Relaxed structures: P63/mmc Ti2AlN(0001) on Fm-3m SnF3(111)

8 cells of Ti2AlN(0001) on 2 of SnF3(111), with [11-20] along [1-10]; the film is strained by +3.2% and +3.2% in the plane and −1.6% along its normal. The learned potential PET-MAD placed the film on the substrate, for up to three pairs of terminations. DFT then relaxed up to 6 Å on each side of the interface, with the rest of the substrate held and the rest of the film rigid, and the same atoms of each slab alone.

The interface (16 Al, 48 F, 16 N, 16 Sn and 32 Ti atoms), relaxed in r2SCAN+rVV10:
128
Lattice="-3.0698 5.317 0 -9.2093 -5.317 0 0 0 44.8" pbc="T T F"
F -5.465 0.434 7.066
Sn -9.877 1.341 7.159
F -11.104 -0.727 7.561
F -9.319 -3.761 7.761
F -8.129 0.202 7.915
F -6.341 -2.018 8.118
Sn -6.273 -0.081 8.714
F -1.618 -0.862 8.887
Sn -9.118 -5.261 9.035
F -10.35 1.04 9.236
F -6.357 1.784 9.43
F -4.554 -0.472 9.638
F -2.325 4.027 10.295
F -7.156 -0.656 10.358
F -9.739 -4.166 10.54
Sn -3.067 -1.725 10.879
Sn -9.261 -1.841 11.014
F -7.542 -2.735 12.348
F -4.737 -2.735 12.348
F -9.209 0.153 12.348
F -3.07 0.153 12.348
F -4.472 2.582 12.348
F -1.667 2.582 12.348
Sn -6.14 -3.545 13.493
Sn -3.07 1.772 13.493
F -7.542 -4.354 14.638
F -6.139 -1.925 14.638
F -7.807 0.963 14.638
F -4.472 0.963 14.638
F -1.667 0.963 14.638
F -3.07 3.392 14.638
Sn -6.139 0 16
Sn 0 0 16
F -9.209 -3.391 17.361
F -10.612 -0.963 17.361
F -7.807 -0.963 17.361
F -4.472 -0.963 17.361
F -1.667 -0.963 17.361
F -6.14 1.926 17.361
Sn -9.209 -1.772 18.506
Sn -3.07 -1.772 18.506
F -10.612 -2.582 19.651
F -7.807 -2.582 19.651
F -4.472 -2.582 19.651
F -9.209 -0.153 19.651
F -3.07 -0.153 19.651
F -4.737 2.735 19.651
Sn -9.05 1.741 20.984
Sn -2.995 1.796 21.086
F -7.055 0.719 21.28
F -5.304 -1.58 21.961
F -2.523 3.628 22.528
F -1.247 1.051 22.59
F -4.536 1.091 22.652
Sn -6.224 -0.068 22.977
F -7.957 -2.951 23.223
F -9.395 -0.234 23.28
Sn -9.387 -3.838 24.262
Sn -10.88 -1.094 24.276
F -4.387 -0.947 25.527
F -3.078 1.607 25.508
F -8.932 1.774 25.52
F -5.938 1.762 25.54
F -7.436 -0.928 25.57
Ti -10.542 -2.702 26.544
Ti -12.098 -0.055 26.579
Ti -7.478 -2.718 26.68
Ti -2.819 -0.069 26.687
Ti -9.015 -0.046 26.68
Ti -7.457 2.624 26.744
Ti -4.398 2.669 26.686
Ti -5.897 -0.026 26.758
N -8.999 -1.814 27.744
N -10.54 0.837 27.746
N -5.944 -1.821 27.785
N -7.473 0.836 27.783
N -4.367 0.862 27.786
N -1.321 0.862 27.754
N -5.921 3.508 27.812
N -2.842 3.5 27.752
Ti -9.003 -3.585 28.854
Ti -10.534 -0.932 28.853
Ti -7.46 -0.927 28.905
Ti -4.386 -0.928 28.922
Ti -8.992 1.733 28.915
Ti -5.925 1.738 28.922
Ti -2.854 1.734 28.896
Ti -4.384 4.395 28.896
Al -10.525 -2.696 31.113
Al -7.456 -2.696 31.113
Al -12.06 -0.037 31.113
Al -8.99 -0.037 31.113
Al -5.921 -0.037 31.113
Al -2.851 -0.037 31.113
Al -7.455 2.621 31.113
Al -4.386 2.621 31.113
Ti -8.989 -3.582 33.295
Ti -10.524 -0.924 33.295
Ti -7.454 -0.924 33.295
Ti -4.384 -0.924 33.295
Ti -8.989 1.735 33.295
Ti -5.919 1.735 33.295
Ti -2.849 1.735 33.295
Ti -4.384 4.393 33.295
N -8.988 -1.808 34.412
N -5.918 -1.808 34.412
N -10.523 0.85 34.412
N -7.453 0.85 34.412
N -4.383 0.85 34.412
N -1.313 0.85 34.412
N -5.918 3.509 34.412
N -2.848 3.509 34.412
Ti -10.521 -2.696 35.553
Ti -7.451 -2.696 35.553
Ti -12.056 -0.037 35.553
Ti -8.986 -0.037 35.553
Ti -5.916 -0.037 35.553
Ti -2.847 -0.037 35.553
Ti -7.451 2.621 35.553
Ti -4.382 2.621 35.553
Al -8.977 -3.577 37.754
Al -10.512 -0.919 37.754
Al -7.442 -0.919 37.754
Al -4.372 -0.919 37.754
Al -8.977 1.74 37.754
Al -5.907 1.74 37.754
Al -2.837 1.74 37.754
Al -4.372 4.398 37.754

The strained slab of P63/mmc Ti2AlN(0001) alone (16 Al, 16 N and 32 Ti atoms), relaxed in r2SCAN+rVV10:
64
Lattice="-3.0698 5.317 0 -9.2093 -5.317 0 0 0 25.6" pbc="T T F"
Ti -10.505 -2.706 7.245
Ti -7.435 -2.706 7.245
Ti -12.04 -0.048 7.245
Ti -8.97 -0.048 7.245
Ti -5.901 -0.048 7.245
Ti -2.831 -0.048 7.245
Ti -7.436 2.611 7.245
Ti -4.365 2.611 7.245
N -8.973 -1.821 8.328
N -5.903 -1.821 8.328
N -10.507 0.837 8.328
N -7.438 0.837 8.328
N -4.368 0.837 8.328
N -1.298 0.837 8.328
N -5.903 3.496 8.328
N -2.833 3.496 8.328
Ti -8.973 -3.594 9.468
Ti -10.508 -0.935 9.468
Ti -7.438 -0.935 9.468
Ti -4.369 -0.935 9.468
Ti -8.973 1.723 9.468
Ti -5.904 1.723 9.468
Ti -2.834 1.723 9.468
Ti -4.369 4.382 9.468
Al -10.505 -2.705 11.683
Al -7.436 -2.705 11.683
Al -12.04 -0.047 11.683
Al -8.97 -0.047 11.683
Al -5.901 -0.047 11.683
Al -2.831 -0.047 11.683
Al -7.436 2.612 11.683
Al -4.366 2.612 11.683
Ti -8.969 -3.592 13.866
Ti -10.504 -0.933 13.866
Ti -7.434 -0.933 13.866
Ti -4.364 -0.933 13.866
Ti -8.969 1.725 13.866
Ti -5.899 1.725 13.866
Ti -2.83 1.725 13.866
Ti -4.364 4.384 13.866
N -8.968 -1.818 14.982
N -5.898 -1.818 14.982
N -10.503 0.841 14.982
N -7.433 0.841 14.982
N -4.363 0.841 14.982
N -1.294 0.841 14.982
N -5.898 3.499 14.982
N -2.828 3.499 14.982
Ti -10.501 -2.705 16.123
Ti -7.431 -2.705 16.123
Ti -12.036 -0.047 16.123
Ti -8.966 -0.047 16.123
Ti -5.896 -0.047 16.123
Ti -2.827 -0.047 16.123
Ti -7.431 2.612 16.123
Ti -4.362 2.612 16.123
Al -8.957 -3.587 18.325
Al -10.492 -0.929 18.325
Al -7.422 -0.929 18.325
Al -4.352 -0.929 18.325
Al -8.957 1.73 18.325
Al -5.887 1.73 18.325
Al -2.817 1.73 18.325
Al -4.352 4.388 18.325
